Relaxed crystal structures

Sc2CoSn6 (Cmmm), relaxed in r2SCAN+rVV10:
{"group": "Cmmm", "cell": {"a": 4.225, "b": 21.994, "c": 4.258}, "sites": [["Sc", "4i", 0, 0.1794, 0], ["Co", "2c", 0.5, 0, 0.5], ["Sn", "4i", 0, 0.4291, 0], ["Sn", "4j", 0, 0.0712, 0.5], ["Sn", "4j", 0, 0.2957, 0.5]]}

ScCdSn (Cmmm), relaxed in r2SCAN+rVV10:
{"group": "Cmmm", "cell": {"a": 4.306, "b": 14.279, "c": 4.249}, "sites": [["Sc", "4i", 0, 0.3399, 0], ["Cd", "2a", 0, 0, 0], ["Cd", "2c", 0.5, 0, 0.5], ["Sn", "4j", 0, 0.1674, 0.5]]}

ScTi2Sn (Cmcm), relaxed in r2SCAN+rVV10:
{"group": "Cmcm", "cell": {"a": 4.074, "b": 19.624, "c": 4.069}, "sites": [["Sc", "4c", 0, 0.1882, 0.25], ["Ti", "4c", 0, 0.5493, 0.25], ["Ti", "4c", 0, 0.9492, 0.25], ["Sn", "4c", 0, 0.3408, 0.25]]}

ScTi2Sn (Cmcm), relaxed in r2SCAN+rVV10:
{"group": "Cmcm", "cell": {"a": 5.934, "b": 10.959, "c": 4.837}, "sites": [["Sn", "4c", 0, 0.1645, 0.25], ["Sc", "4c", 0, 0.6765, 0.25], ["Ti", "8g", 0.2532, 0.9295, 0.25]]}

Sc6Sn2O (P-3m1), relaxed in r2SCAN+rVV10:
{"group": "P-3m1", "cell": {"a": 6.292, "c": 5.179}, "sites": [["Sc", "6i", 0.1664, 0.8336, 0.2518], ["Sn", "2d", "1/3", "2/3", 0.7468], ["O", "1a", 0, 0, 0]]}

ScCdSn (I4/mmm), relaxed in r2SCAN+rVV10:
{"group": "I4/mmm", "cell": {"a": 4.209, "c": 15.26}, "sites": [["Cd", "4c", 0, 0.5, 0], ["Sc", "4e", 0, 0, 0.3383], ["Sn", "4e", 0, 0, 0.1472]]}
